Relaxed structures from a DFT study of the reaction Pt(MeCp)Me3 → Pt(MeCp)Me2* + Me* (dissociative adsorption) on bare Ru(0001)

They can include metastable forms and reference structures, such as a clean host or a free molecule. Learned potentials proposed many of the starting structures, and made any amorphous part.

A slab (C9H16PtRu64, net moment 0.9 μB), relaxed in r2SCAN+rVV10 with the first 32 atoms held:
90
Lattice="10.788 0 0 -5.394 9.3427 0 0 0 25" pbc="T T F"
Ru 0 1.557 6
Ru 2.697 1.557 6
Ru 5.394 1.557 6
Ru 8.091 1.557 6
Ru -1.348 3.893 6
Ru 1.348 3.893 6
Ru 4.045 3.893 6
Ru 6.743 3.893 6
Ru -2.697 6.228 6
Ru 0 6.228 6
Ru 2.697 6.228 6
Ru 5.394 6.228 6
Ru -4.045 8.564 6
Ru -1.348 8.564 6
Ru 1.348 8.564 6
Ru 4.045 8.564 6
Ru 1.348 0.779 8.126
Ru 4.045 0.779 8.126
Ru 6.743 0.779 8.126
Ru 9.44 0.779 8.126
Ru 0 3.114 8.126
Ru 2.697 3.114 8.126
Ru 5.394 3.114 8.126
Ru 8.091 3.114 8.126
Ru -1.348 5.45 8.126
Ru 1.348 5.45 8.126
Ru 4.045 5.45 8.126
Ru 6.743 5.45 8.126
Ru -2.697 7.786 8.126
Ru 0 7.786 8.126
Ru 2.697 7.786 8.126
Ru 5.394 7.786 8.126
Ru -0.002 1.551 10.247
Ru 5.389 1.558 10.243
Ru -2.709 6.235 10.241
Ru 2.7 6.233 10.245
Ru 2.692 1.557 10.253
Ru 8.093 1.559 10.252
Ru -1.354 3.892 10.254
Ru 1.351 3.891 10.261
Ru 4.042 3.899 10.251
Ru 6.743 3.895 10.258
Ru -0.001 6.233 10.254
Ru 5.39 6.226 10.259
Ru -4.046 8.569 10.259
Ru -1.35 8.564 10.258
Ru 1.348 8.563 10.251
Ru 4.039 8.568 10.258
Ru 1.34 0.752 12.299
Ru 4.048 0.754 12.295
Ru 6.737 0.784 12.302
Ru 9.432 0.77 12.305
Ru -0.025 3.14 12.325
Ru 2.723 3.1 12.329
Ru 5.416 3.125 12.292
Ru 8.057 3.094 12.3
Ru -1.332 5.446 12.328
Ru 1.312 5.453 12.322
Ru 4.063 5.472 12.299
Ru 6.724 5.452 12.301
Ru -2.707 7.799 12.302
Ru -0.002 7.825 12.3
Ru 2.7 7.797 12.302
Ru 5.392 7.789 12.305
C -0.03 4.682 14.011
H 2.335 3.209 14.247
H -0.055 3.639 14.416
H 0.881 5.146 14.463
H -0.901 5.201 14.471
H 4.152 3.219 14.643
C 3.145 3.014 15.02
H 1.315 7.485 15.023
H 3.986 6.762 15.077
H 3.048 1.963 15.298
C 3.69 6.435 16.067
C 1.344 7.561 16.115
H 0.868 2.392 16.18
H 1.514 8.618 16.345
Pt 2.647 4.36 16.461
H 0.366 7.285 16.513
C 2.43 6.726 16.69
H 5.472 5.306 16.775
C 1.193 3.026 17.008
C 4.474 5.673 16.959
H 0.33 3.561 17.412
H 1.595 2.372 17.788
C 2.434 6.089 17.964
C 3.697 5.453 18.147
H 1.627 6.114 18.681
H 4.013 4.902 19.018

A slab (C9H16PtRu64), relaxed in r2SCAN+rVV10 with the first 32 atoms held:
90
Lattice="10.788 0 0 -5.394 9.3427 0 0 0 25" pbc="T T F"
Ru 0 1.557 6
Ru 2.697 1.557 6
Ru 5.394 1.557 6
Ru 8.091 1.557 6
Ru -1.348 3.893 6
Ru 1.349 3.893 6
Ru 4.046 3.893 6
Ru 6.743 3.893 6
Ru -2.697 6.229 6
Ru 0 6.229 6
Ru 2.697 6.229 6
Ru 5.394 6.229 6
Ru -4.045 8.564 6
Ru -1.348 8.564 6
Ru 1.349 8.564 6
Ru 4.046 8.564 6
Ru 1.349 0.779 8.126
Ru 4.045 0.779 8.126
Ru 6.743 0.779 8.126
Ru 9.44 0.779 8.126
Ru 0 3.114 8.126
Ru 2.697 3.114 8.126
Ru 5.394 3.114 8.126
Ru 8.091 3.114 8.126
Ru -1.348 5.45 8.126
Ru 1.349 5.45 8.126
Ru 4.046 5.45 8.126
Ru 6.743 5.45 8.126
Ru -2.697 7.786 8.126
Ru 0 7.786 8.126
Ru 2.697 7.786 8.126
Ru 5.394 7.786 8.126
Ru -0.002 1.561 10.235
Ru 2.706 1.555 10.22
Ru 1.346 3.893 10.241
Ru 6.738 3.87 10.233
Ru -1.357 8.563 10.249
Ru 4.031 8.569 10.238
Ru 5.388 1.559 10.254
Ru 8.097 1.561 10.253
Ru -1.35 3.895 10.255
Ru 4.045 3.902 10.264
Ru -2.701 6.232 10.27
Ru -0.007 6.232 10.251
Ru 2.696 6.231 10.262
Ru 5.392 6.238 10.25
Ru -4.053 8.56 10.282
Ru 1.344 8.56 10.259
Ru 1.325 0.806 12.316
Ru 4.092 0.793 12.291
Ru 6.741 0.789 12.3
Ru 9.421 0.759 12.287
Ru 2.681 3.123 12.344
Ru 5.42 3.091 12.285
Ru 8.049 3.127 12.285
Ru -1.345 5.44 12.282
Ru 6.76 5.422 12.299
Ru 1.332 5.481 12.284
Ru 4.066 5.473 12.332
Ru 0.026 7.81 12.295
Ru 2.678 7.811 12.29
Ru 5.382 7.803 12.316
Ru -0.03 3.139 12.403
Ru -2.723 7.751 12.423
H -1.714 8.286 13.961
H 3.774 5.771 14.16
C 0.978 1.133 14.422
C 2.28 1.766 14.392
C -0.011 2.218 14.484
C 2.118 3.202 14.451
C 0.668 3.475 14.535
Pt 6.541 6.739 14.5
H 3.197 1.27 14.694
C -2.377 7.711 14.741
C 4.699 5.771 14.837
H 0.808 0.164 14.88
H -1.015 2.074 14.867
H 0.61 5.61 14.907
H 2.834 3.833 14.965
H 4.872 4.738 15.144
H -0.942 4.781 15.119
H -1.659 7.007 15.164
C 0.139 4.682 15.253
H -2.557 8.517 15.46
H 4.226 6.314 15.666
H 0.344 4.59 16.328
C 6.71 6.436 16.565
H 6.21 5.516 16.862
H -3.035 6.413 16.878
H 6.21 7.287 17.039

A slab (C9H16PtRu64), relaxed in r2SCAN+rVV10 with the first 32 atoms held:
90
Lattice="10.788 0 0 -5.394 9.3427 0 0 0 25" pbc="T T F"
Ru 0 1.557 6
Ru 2.697 1.557 6
Ru 5.394 1.557 6
Ru 8.091 1.557 6
Ru -1.348 3.893 6
Ru 1.349 3.893 6
Ru 4.046 3.893 6
Ru 6.743 3.893 6
Ru -2.697 6.229 6
Ru 0 6.229 6
Ru 2.697 6.229 6
Ru 5.394 6.229 6
Ru -4.045 8.564 6
Ru -1.348 8.564 6
Ru 1.349 8.564 6
Ru 4.046 8.564 6
Ru 1.349 0.779 8.126
Ru 4.045 0.779 8.126
Ru 6.743 0.779 8.126
Ru 9.44 0.779 8.126
Ru 0 3.114 8.126
Ru 2.697 3.114 8.126
Ru 5.394 3.114 8.126
Ru 8.091 3.114 8.126
Ru -1.348 5.45 8.126
Ru 1.349 5.45 8.126
Ru 4.046 5.45 8.126
Ru 6.743 5.45 8.126
Ru -2.697 7.786 8.126
Ru 0 7.786 8.126
Ru 2.697 7.786 8.126
Ru 5.394 7.786 8.126
Ru -0.002 1.561 10.236
Ru 2.705 1.556 10.221
Ru 1.347 3.893 10.24
Ru 6.735 3.874 10.232
Ru -0.005 6.233 10.246
Ru 5.395 6.236 10.248
Ru 4.029 8.573 10.24
Ru 5.389 1.559 10.254
Ru 8.096 1.56 10.252
Ru -1.35 3.895 10.254
Ru 4.045 3.901 10.259
Ru -2.705 6.231 10.273
Ru 2.694 6.23 10.262
Ru -4.049 8.563 10.282
Ru -1.359 8.56 10.251
Ru 1.343 8.559 10.259
Ru 1.326 0.809 12.32
Ru 4.088 0.792 12.289
Ru 6.742 0.789 12.3
Ru 9.421 0.762 12.288
Ru 2.682 3.124 12.343
Ru 5.419 3.089 12.284
Ru 8.045 3.135 12.285
Ru -1.352 5.435 12.281
Ru 6.775 5.414 12.308
Ru 1.332 5.48 12.284
Ru 4.065 5.472 12.322
Ru 0.028 7.807 12.297
Ru 2.673 7.806 12.288
Ru 5.38 7.802 12.313
Ru -0.033 3.143 12.4
Ru -2.727 7.75 12.433
H -1.62 8.082 13.964
H 4.205 5.088 14.149
C 0.943 1.144 14.424
C 2.254 1.75 14.388
C 2.121 3.191 14.446
C -0.026 2.247 14.485
C 0.676 3.491 14.528
Pt 6.436 6.889 14.5
H 3.164 1.241 14.69
C 4.62 5.895 14.84
C -2.416 7.727 14.752
H 0.754 0.174 14.872
H -1.03 2.122 14.877
H 0.658 5.632 14.882
H 2.839 3.8 14.984
H -0.904 4.829 15.112
H 3.803 6.572 15.095
C 0.176 4.713 15.239
H -1.845 6.955 15.276
H -2.488 8.614 15.382
H 4.81 5.234 15.697
H 0.389 4.628 16.313
C 6.276 7.212 16.566
H 5.233 7.325 16.858
H -3.94 8.083 16.885
H 6.691 6.318 17.042

A slab (C9H16PtRu64), relaxed in r2SCAN+rVV10 with the first 32 atoms held:
90
Lattice="10.788 0 0 -5.394 9.3427 0 0 0 25" pbc="T T F"
Ru 0 1.557 6
Ru 2.697 1.557 6
Ru 5.394 1.557 6
Ru 8.091 1.557 6
Ru -1.348 3.893 6
Ru 1.348 3.893 6
Ru 4.045 3.893 6
Ru 6.743 3.893 6
Ru -2.697 6.228 6
Ru 0 6.228 6
Ru 2.697 6.228 6
Ru 5.394 6.228 6
Ru -4.045 8.564 6
Ru -1.348 8.564 6
Ru 1.348 8.564 6
Ru 4.045 8.564 6
Ru 1.348 0.779 8.126
Ru 4.045 0.779 8.126
Ru 6.743 0.779 8.126
Ru 9.44 0.779 8.126
Ru 0 3.114 8.126
Ru 2.697 3.114 8.126
Ru 5.394 3.114 8.126
Ru 8.091 3.114 8.126
Ru -1.348 5.45 8.126
Ru 1.348 5.45 8.126
Ru 4.045 5.45 8.126
Ru 6.743 5.45 8.126
Ru -2.697 7.786 8.126
Ru 0 7.786 8.126
Ru 2.697 7.786 8.126
Ru 5.394 7.786 8.126
Ru 8.091 1.559 10.247
Ru 1.346 8.564 10.247
Ru -0.002 1.554 10.254
Ru 2.695 1.562 10.252
Ru 5.394 1.557 10.252
Ru -1.351 3.895 10.255
Ru 1.348 3.893 10.26
Ru 4.04 3.893 10.252
Ru 6.743 3.891 10.253
Ru -2.694 6.228 10.257
Ru -0.003 6.23 10.255
Ru 2.699 6.232 10.254
Ru 5.39 6.228 10.254
Ru -4.047 8.568 10.255
Ru -1.347 8.564 10.254
Ru 4.04 8.567 10.262
Ru 1.355 0.763 12.298
Ru 4.042 0.782 12.304
Ru 6.744 0.782 12.307
Ru 9.424 0.763 12.299
Ru -0.011 3.1 12.33
Ru 2.72 3.099 12.293
Ru 5.392 3.114 12.305
Ru 8.061 3.118 12.298
Ru 6.74 5.448 12.303
Ru -1.386 5.473 12.299
Ru 1.357 5.466 12.329
Ru 4.064 5.457 12.298
Ru -2.698 7.788 12.303
Ru -0.019 7.807 12.3
Ru 2.706 7.805 12.3
Ru 5.39 7.785 12.305
H -0.582 3.356 14.221
H 0.869 5.781 14.227
H 1.099 2.739 14.727
H 2.258 4.673 14.769
C 0.091 3 15.054
C 1.507 5.401 15.078
H -0.499 7.925 15.137
H -2.414 5.906 15.151
H -0.39 2.116 15.477
H 2.002 6.277 15.503
C -1.935 5.73 16.106
C -0.565 7.933 16.229
Pt 0.098 4.605 16.344
H 2.418 3.299 16.512
H -1.281 8.718 16.492
H 0.408 8.214 16.634
H 8.025 3.749 16.731
C -1.023 6.618 16.755
C -2.134 4.598 16.956
C 1.677 3.616 17.246
H 1.292 2.738 17.765
H 2.15 4.29 17.961
C -0.642 6.019 17.991
C -1.341 4.768 18.118
H 0.028 6.454 18.717
H -1.278 4.086 18.95

A slab (C9H16PtRu64), relaxed in r2SCAN+rVV10 with the first 32 atoms held:
90
Lattice="10.788 0 0 -5.394 9.3427 0 0 0 25" pbc="T T F"
Ru 0 1.557 6
Ru 2.697 1.557 6
Ru 5.394 1.557 6
Ru 8.091 1.557 6
Ru -1.348 3.893 6
Ru 1.349 3.893 6
Ru 4.046 3.893 6
Ru 6.743 3.893 6
Ru -2.697 6.229 6
Ru 0 6.229 6
Ru 2.697 6.229 6
Ru 5.394 6.229 6
Ru -4.045 8.564 6
Ru -1.348 8.564 6
Ru 1.349 8.564 6
Ru 4.046 8.564 6
Ru 1.349 0.779 8.126
Ru 4.045 0.779 8.126
Ru 6.743 0.779 8.126
Ru 9.44 0.779 8.126
Ru 0 3.114 8.126
Ru 2.697 3.114 8.126
Ru 5.394 3.114 8.126
Ru 8.091 3.114 8.126
Ru -1.348 5.45 8.126
Ru 1.349 5.45 8.126
Ru 4.046 5.45 8.126
Ru 6.743 5.45 8.126
Ru -2.697 7.786 8.126
Ru 0 7.786 8.126
Ru 2.697 7.786 8.126
Ru 5.394 7.786 8.126
Ru -0.001 1.547 10.238
Ru 5.398 1.552 10.241
Ru 8.092 1.557 10.239
Ru 4.04 3.895 10.25
Ru 6.754 3.898 10.24
Ru -2.709 6.236 10.241
Ru 1.34 8.572 10.237
Ru 4.052 8.571 10.24
Ru 2.689 1.564 10.254
Ru -1.355 3.888 10.251
Ru 1.358 3.892 10.262
Ru 0.003 6.231 10.262
Ru 2.704 6.227 10.261
Ru 5.379 6.218 10.264
Ru -4.041 8.563 10.267
Ru -1.353 8.559 10.266
Ru 4.037 0.742 12.278
Ru 1.332 0.754 12.294
Ru 6.758 0.787 12.281
Ru 9.432 0.773 12.293
Ru -0.019 3.133 12.313
Ru 5.435 3.114 12.318
Ru 8.066 3.093 12.284
Ru -1.349 5.424 12.317
Ru 1.278 5.409 12.345
Ru 6.768 5.471 12.29
Ru -2.718 7.794 12.299
Ru 0.001 7.821 12.324
Ru 5.413 7.797 12.304
Ru 2.699 7.858 12.268
Ru 2.707 3.081 12.361
Ru 4.088 5.431 12.42
C -0.107 4.629 14.007
C 4.341 3.755 14.121
H 5.39 3.259 14.188
H -0.137 3.575 14.382
H -1.014 5.134 14.422
H 0.132 7.579 14.361
H 0.772 5.107 14.492
Pt 2.753 6.713 14.462
H 3.297 1.83 14.583
C 3.226 2.917 14.567
C 4.276 5.006 14.909
C 1.039 7.752 15.001
H 1.189 8.829 15.093
H 5.195 5.523 15.157
H 3.689 8.892 15.571
C 2.581 3.583 15.658
H 0.907 2.273 15.91
C 3.212 4.796 15.889
C 3.619 7.87 15.946
H 0.722 7.349 15.972
H 4.62 7.486 16.155
C 1.518 2.962 16.496
H 3.059 5.397 16.776
H 3.013 7.856 16.855
H 0.869 3.712 16.95
H 1.968 2.38 17.307

A slab (C9H16PtRu64), relaxed in r2SCAN+rVV10 with the first 32 atoms held:
90
Lattice="10.788 0 0 -5.394 9.3427 0 0 0 25" pbc="T T F"
Ru 0 1.557 6
Ru 2.697 1.557 6
Ru 5.394 1.557 6
Ru 8.091 1.557 6
Ru -1.348 3.893 6
Ru 1.349 3.893 6
Ru 4.046 3.893 6
Ru 6.743 3.893 6
Ru -2.697 6.229 6
Ru 0 6.229 6
Ru 2.697 6.229 6
Ru 5.394 6.229 6
Ru -4.045 8.564 6
Ru -1.348 8.564 6
Ru 1.349 8.564 6
Ru 4.046 8.564 6
Ru 1.349 0.779 8.126
Ru 4.045 0.779 8.126
Ru 6.743 0.779 8.126
Ru 9.44 0.779 8.126
Ru 0 3.114 8.126
Ru 2.697 3.114 8.126
Ru 5.394 3.114 8.126
Ru 8.091 3.114 8.126
Ru -1.348 5.45 8.126
Ru 1.349 5.45 8.126
Ru 4.046 5.45 8.126
Ru 6.743 5.45 8.126
Ru -2.697 7.786 8.126
Ru 0 7.786 8.126
Ru 2.697 7.786 8.126
Ru 5.394 7.786 8.126
Ru -0.001 1.546 10.238
Ru 5.398 1.552 10.24
Ru 8.092 1.557 10.239
Ru 6.754 3.898 10.241
Ru -2.709 6.235 10.242
Ru 1.34 8.572 10.237
Ru 4.051 8.572 10.24
Ru 2.689 1.565 10.254
Ru -1.354 3.888 10.251
Ru 1.359 3.892 10.263
Ru 4.04 3.895 10.25
Ru 0.003 6.23 10.261
Ru 2.703 6.227 10.261
Ru 5.379 6.219 10.264
Ru -4.041 8.563 10.267
Ru -1.353 8.559 10.266
Ru 4.038 0.741 12.278
Ru 1.333 0.754 12.294
Ru 6.757 0.787 12.281
Ru 9.431 0.773 12.294
Ru -0.018 3.133 12.314
Ru 5.435 3.113 12.317
Ru 8.067 3.092 12.284
Ru -1.348 5.424 12.317
Ru 1.279 5.41 12.346
Ru 6.768 5.472 12.29
Ru -2.718 7.794 12.299
Ru 0 7.822 12.323
Ru 5.413 7.798 12.304
Ru 2.699 7.857 12.268
Ru 2.707 3.082 12.361
Ru 4.088 5.433 12.418
C -0.104 4.629 14.008
C 4.338 3.752 14.12
H 5.388 3.255 14.184
H -0.134 3.577 14.385
H -1.01 5.137 14.423
H 0.144 7.59 14.375
H 0.776 5.109 14.49
Pt 2.757 6.715 14.465
H 3.292 1.83 14.59
C 3.225 2.917 14.574
C 4.279 5.005 14.905
C 1.048 7.75 15.021
H 5.201 5.521 15.148
H 1.202 8.824 15.126
H 3.711 8.893 15.561
C 2.586 3.586 15.666
H 0.924 2.263 15.941
C 3.22 4.8 15.89
C 3.634 7.873 15.942
H 0.732 7.334 15.987
H 4.633 7.483 16.15
C 1.529 2.969 16.514
H 3.071 5.403 16.776
H 3.031 7.868 16.853
H 0.871 3.719 16.955
H 1.984 2.405 17.336

A slab (C9H16PtRu64), relaxed in r2SCAN+rVV10 with the first 32 atoms held:
90
Lattice="10.788 0 0 -5.394 9.3427 0 0 0 25" pbc="T T F"
Ru 0 1.557 6
Ru 2.697 1.557 6
Ru 5.394 1.557 6
Ru 8.091 1.557 6
Ru -1.348 3.893 6
Ru 1.349 3.893 6
Ru 4.046 3.893 6
Ru 6.743 3.893 6
Ru -2.697 6.229 6
Ru 0 6.229 6
Ru 2.697 6.229 6
Ru 5.394 6.229 6
Ru -4.045 8.564 6
Ru -1.348 8.564 6
Ru 1.349 8.564 6
Ru 4.046 8.564 6
Ru 1.349 0.779 8.126
Ru 4.045 0.779 8.126
Ru 6.743 0.779 8.126
Ru 9.44 0.779 8.126
Ru 0 3.114 8.126
Ru 2.697 3.114 8.126
Ru 5.394 3.114 8.126
Ru 8.091 3.114 8.126
Ru -1.348 5.45 8.126
Ru 1.349 5.45 8.126
Ru 4.046 5.45 8.126
Ru 6.743 5.45 8.126
Ru -2.697 7.786 8.126
Ru 0 7.786 8.126
Ru 2.697 7.786 8.126
Ru 5.394 7.786 8.126
Ru 2.705 1.553 10.244
Ru 1.348 3.889 10.211
Ru 6.743 3.886 10.247
Ru -4.062 8.569 10.233
Ru 4.064 8.569 10.226
Ru -0.003 1.562 10.254
Ru 5.395 1.553 10.257
Ru 8.085 1.557 10.258
Ru -1.347 3.899 10.263
Ru 4.043 3.896 10.262
Ru -2.691 6.228 10.252
Ru -0.001 6.228 10.287
Ru 2.686 6.223 10.255
Ru 5.396 6.227 10.255
Ru -1.345 8.563 10.25
Ru 1.342 8.568 10.254
Ru 1.334 0.749 12.282
Ru 4.049 0.822 12.288
Ru 6.731 0.806 12.309
Ru 9.447 0.771 12.287
Ru -0.002 3.101 12.328
Ru 2.7 3.088 12.334
Ru 5.39 3.091 12.29
Ru 8.084 3.078 12.292
Ru 6.722 5.426 12.295
Ru 4.055 5.463 12.311
Ru -2.713 7.83 12.311
Ru 2.711 7.808 12.252
Ru 5.394 7.813 12.274
Ru -1.396 5.439 12.388
Ru 1.345 5.417 12.373
Ru 0.011 7.791 12.419
C 1.376 3.778 13.962
C -1.65 7.139 14.118
H -2.587 7.821 14.183
H 6.748 5.664 14.276
H 0.464 3.29 14.39
H 1.367 4.842 14.358
H 3.988 5.482 14.443
H 2.254 3.293 14.451
Pt 1.911 7.209 14.528
C -1.854 5.767 14.608
C -0.485 7.711 14.82
H 7.495 4.155 14.929
C 7.557 5.245 14.932
C 3.684 6.349 15.084
H 4.516 7.056 15.116
H -0.47 8.769 15.055
H 3.233 9.234 15.545
C -0.838 5.555 15.608
C -0.089 6.697 15.791
H 7.234 5.602 15.92
C 2.383 8.661 15.92
H 1.524 9.323 16.048
H 3.543 5.908 16.079
H -0.759 4.656 16.207
H 0.554 6.869 16.645
H 2.649 8.203 16.877

A slab (C9H16PtRu64), relaxed in r2SCAN+rVV10 with the first 32 atoms held:
90
Lattice="10.788 0 0 -5.394 9.3427 0 0 0 25" pbc="T T F"
Ru 0 1.557 6
Ru 2.697 1.557 6
Ru 5.394 1.557 6
Ru 8.091 1.557 6
Ru -1.348 3.893 6
Ru 1.348 3.893 6
Ru 4.045 3.893 6
Ru 6.743 3.893 6
Ru -2.697 6.228 6
Ru 0 6.228 6
Ru 2.697 6.228 6
Ru 5.394 6.228 6
Ru -4.045 8.564 6
Ru -1.348 8.564 6
Ru 1.348 8.564 6
Ru 4.045 8.564 6
Ru 1.348 0.779 8.126
Ru 4.045 0.779 8.126
Ru 6.743 0.779 8.126
Ru 9.44 0.779 8.126
Ru 0 3.114 8.126
Ru 2.697 3.114 8.126
Ru 5.394 3.114 8.126
Ru 8.091 3.114 8.126
Ru -1.348 5.45 8.126
Ru 1.348 5.45 8.126
Ru 4.045 5.45 8.126
Ru 6.743 5.45 8.126
Ru -2.697 7.786 8.126
Ru 0 7.786 8.126
Ru 2.697 7.786 8.126
Ru 5.394 7.786 8.126
Ru 2.702 1.556 10.233
Ru 1.356 3.889 10.241
Ru 6.755 3.896 10.232
Ru 5.378 6.229 10.228
Ru -4.046 8.556 10.249
Ru -1.35 8.559 10.234
Ru -0.001 1.556 10.253
Ru 5.391 1.551 10.251
Ru 8.088 1.569 10.265
Ru -1.354 3.875 10.28
Ru 4.051 3.889 10.259
Ru -2.707 6.229 10.265
Ru 0 6.222 10.257
Ru 2.69 6.234 10.251
Ru 1.352 8.556 10.266
Ru 4.044 8.563 10.252
Ru 1.332 0.742 12.271
Ru 4.03 0.734 12.324
Ru 9.446 0.749 12.301
Ru 6.766 0.757 12.292
Ru 0.041 3.092 12.343
Ru 2.705 3.116 12.277
Ru -1.356 5.441 12.303
Ru 1.383 5.477 12.278
Ru 4.009 5.47 12.322
Ru 6.712 5.488 12.345
Ru -2.674 7.795 12.324
Ru -0.019 7.773 12.335
Ru 2.714 7.79 12.294
Ru 5.382 7.832 12.281
Ru 5.424 3.082 12.35
Ru 8.045 3.064 12.362
H 1.301 2.662 13.904
C -1.341 8.527 14.038
C 5.32 4.931 14.275
C 5.199 3.484 14.426
Pt -1.293 3.957 14.45
H 4.034 0.216 14.459
C 6.684 5.325 14.513
H 4.471 5.614 14.462
H -2.236 8.012 14.454
H -0.458 8.013 14.48
C 6.532 2.948 14.557
C 0.727 3.344 14.649
H 6.323 0.772 14.662
H 4.313 3.014 14.841
C 7.446 4.102 14.921
H 1.407 4.161 14.904
H 6.918 6.291 14.944
C 6.789 1.612 15.199
H 7.857 1.407 15.266
H 0.638 2.65 15.496
H 7.534 4.059 16.023
C -0.986 5.138 16.139
H -0.022 5.644 16.066
H 6.364 1.599 16.213
H -1.782 5.879 16.234
H -0.989 4.496 17.026
